Relaxed structures: Fm-3m Rh(100) on Pnma CsPbBr3(010)

9 cells of Rh(100) on 1 of CsPbBr3(010), with [01-1] along [001]; the film is strained by +4.7% and −1.4% in the plane and −1.4% along its normal. The learned potential PET-MAD placed the film on the substrate, for up to three pairs of terminations. DFT then relaxed up to 6 Å on each side of the interface, with the rest of the substrate held and the rest of the film rigid, and the same atoms of each slab alone.

The interface (24 Br, 8 Cs, 8 Pb and 63 Rh atoms), relaxed in r2SCAN+rVV10:
103
Lattice="7.9385 0 0 0 8.429 0 0 0 48" pbc="T T F"
Br 0.334 0.029 6.828
Br 3.622 4.257 6.833
Cs 7.91 3.66 7.115
Cs 4.011 7.874 7.115
Br 5.485 1.664 9.435
Br 6.424 5.88 9.437
Pb 3.96 4.213 9.756
Pb 0.011 8.424 9.752
Br 1.503 2.573 10.225
Br 2.468 6.785 10.225
Cs 3.791 0.582 12.787
Br 4.482 4.184 12.787
Cs 0.179 4.796 12.787
Br 7.426 8.398 12.787
Br 1.507 2.561 15.318
Br 2.463 6.776 15.318
Pb 0 0 15.726
Pb 3.969 4.215 15.726
Br 5.476 1.653 16.134
Br 6.432 5.868 16.134
Br 0.513 0.031 18.665
Cs 7.76 3.633 18.665
Br 3.457 4.245 18.665
Cs 4.148 7.847 18.665
Br 5.476 1.653 21.196
Br 6.432 5.868 21.196
Pb 0 0 21.605
Pb 3.969 4.215 21.605
Br 1.507 2.561 22.013
Br 2.463 6.776 22.013
Cs 3.919 0.547 24.406
Cs 0.079 4.785 24.412
Br 4.425 4.13 24.515
Br 7.569 8.387 24.551
Pb 3.811 5.021 27.6
Br 2.712 7.802 27.847
Br 5.026 2.241 27.881
Br 1.167 3.59 27.893
Br 6.565 6.177 27.899
Pb 7.784 0.697 27.955
Rh 1.206 2.083 30.086
Rh 3.81 2.133 30.132
Rh 6.489 2.103 30.094
Rh 6.476 4.877 30.135
Rh 1.218 4.955 30.127
Rh 1.197 7.731 30.091
Rh 3.879 7.701 30.123
Rh 6.481 7.749 30.079
Rh 3.847 4.915 30.264
Rh 2.528 0.732 31.933
Rh 5.162 0.672 31.934
Rh 7.814 0.705 31.903
Rh 7.802 3.513 31.931
Rh 7.83 6.323 31.924
Rh 2.517 3.496 31.979
Rh 5.178 3.505 31.974
Rh 2.515 6.329 31.97
Rh 5.171 6.343 31.975
Rh 1.193 2.088 33.81
Rh 3.84 2.095 33.817
Rh 6.499 2.097 33.805
Rh 1.196 4.927 33.812
Rh 3.846 4.916 33.822
Rh 6.496 4.906 33.812
Rh 1.192 7.732 33.805
Rh 3.85 7.737 33.816
Rh 6.498 7.742 33.808
Rh 2.523 0.701 35.696
Rh 5.169 0.701 35.696
Rh 7.815 0.701 35.696
Rh 2.523 3.51 35.696
Rh 5.169 3.51 35.696
Rh 7.815 3.51 35.696
Rh 2.523 6.32 35.696
Rh 5.169 6.32 35.696
Rh 7.815 6.32 35.696
Rh 1.2 2.106 37.563
Rh 3.846 2.106 37.563
Rh 6.492 2.106 37.563
Rh 1.2 4.916 37.563
Rh 3.846 4.916 37.563
Rh 6.492 4.916 37.563
Rh 1.2 7.725 37.563
Rh 3.846 7.725 37.563
Rh 6.492 7.725 37.563
Rh 2.523 0.699 39.428
Rh 5.169 0.699 39.428
Rh 7.816 0.699 39.428
Rh 2.523 3.509 39.428
Rh 5.169 3.509 39.428
Rh 7.816 3.509 39.428
Rh 2.523 6.319 39.428
Rh 5.169 6.319 39.428
Rh 7.816 6.319 39.428
Rh 1.204 2.103 41.193
Rh 3.85 2.103 41.193
Rh 6.497 2.103 41.193
Rh 1.204 4.912 41.193
Rh 3.85 4.912 41.193
Rh 6.497 4.912 41.193
Rh 1.204 7.722 41.193
Rh 3.85 7.722 41.193
Rh 6.497 7.722 41.193

The slab of Pnma CsPbBr3(010) alone (24 Br, 8 Cs and 8 Pb atoms), relaxed in r2SCAN+rVV10:
40
Lattice="7.9385 0 0 0 8.429 0 0 0 34.56" pbc="T T F"
Br 0.334 0.029 6.858
Br 3.622 4.257 6.863
Cs 7.91 3.66 7.145
Cs 4.011 7.874 7.145
Br 5.485 1.664 9.464
Br 6.424 5.88 9.467
Pb 3.96 4.213 9.785
Pb 0.011 8.424 9.781
Br 1.503 2.573 10.254
Br 2.468 6.785 10.254
Cs 3.791 0.582 12.817
Br 4.482 4.184 12.817
Cs 0.179 4.796 12.817
Br 7.426 8.398 12.817
Br 1.507 2.561 15.348
Br 2.463 6.776 15.348
Pb 0 0 15.756
Pb 3.969 4.215 15.756
Br 5.476 1.653 16.164
Br 6.432 5.868 16.164
Br 0.513 0.031 18.695
Cs 7.76 3.633 18.695
Br 3.457 4.245 18.695
Cs 4.148 7.847 18.695
Br 5.476 1.653 21.226
Br 6.432 5.868 21.226
Pb 0 0 21.634
Pb 3.969 4.215 21.634
Br 1.507 2.561 22.043
Br 2.463 6.776 22.043
Cs 3.799 0.547 24.605
Br 4.469 4.208 24.642
Cs 0.165 4.759 24.604
Br 7.428 8.416 24.64
Br 1.63 2.479 26.91
Br 2.319 6.69 26.902
Pb 7.885 0.083 27.472
Pb 4.01 4.297 27.474
Br 5.473 1.711 27.695
Br 6.415 5.929 27.702

The strained slab of Fm-3m Rh(100) alone (63 Rh atoms), relaxed in r2SCAN+rVV10:
63
Lattice="7.9385 0 0 0 8.429 0 0 0 24" pbc="T T F"
Rh 1.204 2.098 6.461
Rh 3.851 2.099 6.461
Rh 6.497 2.098 6.461
Rh 1.204 4.909 6.46
Rh 3.851 4.909 6.461
Rh 6.497 4.91 6.461
Rh 1.204 7.72 6.461
Rh 3.85 7.72 6.461
Rh 6.497 7.72 6.461
Rh 2.527 0.695 8.253
Rh 5.173 0.695 8.253
Rh 7.819 0.695 8.253
Rh 2.527 3.505 8.252
Rh 5.173 3.505 8.252
Rh 7.819 3.505 8.251
Rh 2.527 6.314 8.252
Rh 5.173 6.314 8.252
Rh 7.819 6.314 8.252
Rh 1.204 2.1 10.114
Rh 3.85 2.1 10.114
Rh 6.496 2.1 10.114
Rh 1.204 4.909 10.114
Rh 3.85 4.91 10.114
Rh 6.496 4.909 10.114
Rh 1.204 7.719 10.114
Rh 3.85 7.719 10.114
Rh 6.496 7.719 10.114
Rh 2.527 0.695 12
Rh 5.173 0.695 12
Rh 7.819 0.695 12
Rh 2.527 3.505 12
Rh 5.173 3.505 12
Rh 7.819 3.505 12
Rh 2.527 6.314 12
Rh 5.173 6.314 12
Rh 7.819 6.314 12
Rh 1.204 2.1 13.866
Rh 3.85 2.1 13.866
Rh 6.496 2.1 13.866
Rh 1.204 4.91 13.866
Rh 3.85 4.91 13.866
Rh 6.496 4.91 13.866
Rh 1.204 7.72 13.866
Rh 3.85 7.72 13.866
Rh 6.496 7.72 13.866
Rh 2.527 0.694 15.731
Rh 5.174 0.694 15.731
Rh 7.82 0.694 15.731
Rh 2.527 3.503 15.731
Rh 5.174 3.503 15.731
Rh 7.82 3.503 15.731
Rh 2.527 6.313 15.731
Rh 5.174 6.313 15.731
Rh 7.82 6.313 15.731
Rh 1.208 2.097 17.497
Rh 3.855 2.097 17.497
Rh 6.501 2.097 17.497
Rh 1.208 4.907 17.497
Rh 3.855 4.907 17.497
Rh 6.501 4.907 17.497
Rh 1.208 7.716 17.497
Rh 3.855 7.716 17.497
Rh 6.501 7.716 17.497

The interface (24 Br, 8 Cs, 8 Pb and 63 Rh atoms), relaxed in r2SCAN+rVV10:
103
Lattice="7.9385 0 0 0 8.429 0 0 0 48" pbc="T T F"
Br 1.505 2.503 6.888
Br 2.477 6.724 6.888
Pb 3.928 4.142 7.111
Pb 0.044 8.354 7.111
Br 5.606 1.722 7.669
Br 6.309 5.936 7.676
Br 0.515 0.004 9.937
Br 3.457 4.221 9.941
Cs 7.768 3.653 9.987
Cs 4.153 7.87 9.986
Br 5.476 1.653 12.533
Br 6.432 5.868 12.533
Pb 0 0 12.941
Pb 3.969 4.215 12.941
Br 1.507 2.561 13.35
Br 2.463 6.776 13.35
Cs 3.791 0.582 15.881
Br 4.482 4.184 15.881
Cs 0.179 4.796 15.881
Br 7.426 8.398 15.881
Br 1.507 2.561 18.412
Br 2.463 6.776 18.412
Pb 0 0 18.82
Pb 3.969 4.215 18.82
Br 5.476 1.653 19.228
Br 6.432 5.868 19.228
Br 0.513 0.031 21.759
Cs 7.76 3.633 21.759
Br 3.457 4.245 21.759
Cs 4.148 7.847 21.759
Br 5.664 1.742 24.147
Br 6.253 5.945 24.189
Pb 3.967 4.123 24.716
Pb 0.003 8.336 24.693
Br 1.682 2.301 24.818
Br 2.291 6.514 24.845
Cs 4.024 0.27 27.029
Cs 7.934 4.432 27.099
Br 4.097 4.005 27.817
Br 7.872 8.274 27.796
Rh 3.942 2.516 30.045
Rh 3.942 5.425 30.041
Rh 1.336 8.16 30.041
Rh 6.549 8.159 30.044
Rh 1.289 2.57 30.117
Rh 6.605 2.564 30.12
Rh 1.293 5.364 30.136
Rh 6.602 5.369 30.138
Rh 3.942 8.161 30.134
Rh 7.916 1.139 31.887
Rh 2.62 1.158 31.886
Rh 5.274 1.154 31.89
Rh 2.628 3.958 31.891
Rh 5.266 3.958 31.889
Rh 7.916 3.954 31.917
Rh 2.621 6.771 31.898
Rh 5.274 6.775 31.902
Rh 7.916 6.783 31.903
Rh 1.302 2.547 33.761
Rh 6.591 2.55 33.762
Rh 3.946 2.555 33.761
Rh 1.302 5.37 33.758
Rh 3.946 5.357 33.76
Rh 6.591 5.369 33.76
Rh 1.3 8.18 33.765
Rh 3.945 8.177 33.751
Rh 6.59 8.179 33.766
Rh 2.622 1.15 35.645
Rh 5.269 1.15 35.645
Rh 7.915 1.15 35.645
Rh 2.622 3.96 35.645
Rh 5.269 3.96 35.645
Rh 7.915 3.96 35.645
Rh 2.622 6.769 35.645
Rh 5.269 6.769 35.645
Rh 7.915 6.769 35.645
Rh 1.299 2.555 37.511
Rh 3.946 2.555 37.511
Rh 6.592 2.555 37.511
Rh 1.299 5.365 37.511
Rh 3.946 5.365 37.511
Rh 6.592 5.365 37.511
Rh 1.299 8.175 37.511
Rh 3.946 8.175 37.511
Rh 6.592 8.175 37.511
Rh 2.623 1.149 39.376
Rh 5.269 1.149 39.376
Rh 7.915 1.149 39.376
Rh 2.623 3.958 39.376
Rh 5.269 3.958 39.376
Rh 7.915 3.958 39.376
Rh 2.623 6.768 39.376
Rh 5.269 6.768 39.376
Rh 7.915 6.768 39.376
Rh 1.304 2.552 41.142
Rh 3.95 2.552 41.142
Rh 6.596 2.552 41.142
Rh 1.304 5.362 41.142
Rh 3.95 5.362 41.142
Rh 6.596 5.362 41.142
Rh 1.304 8.171 41.142
Rh 3.95 8.171 41.142
Rh 6.596 8.171 41.142
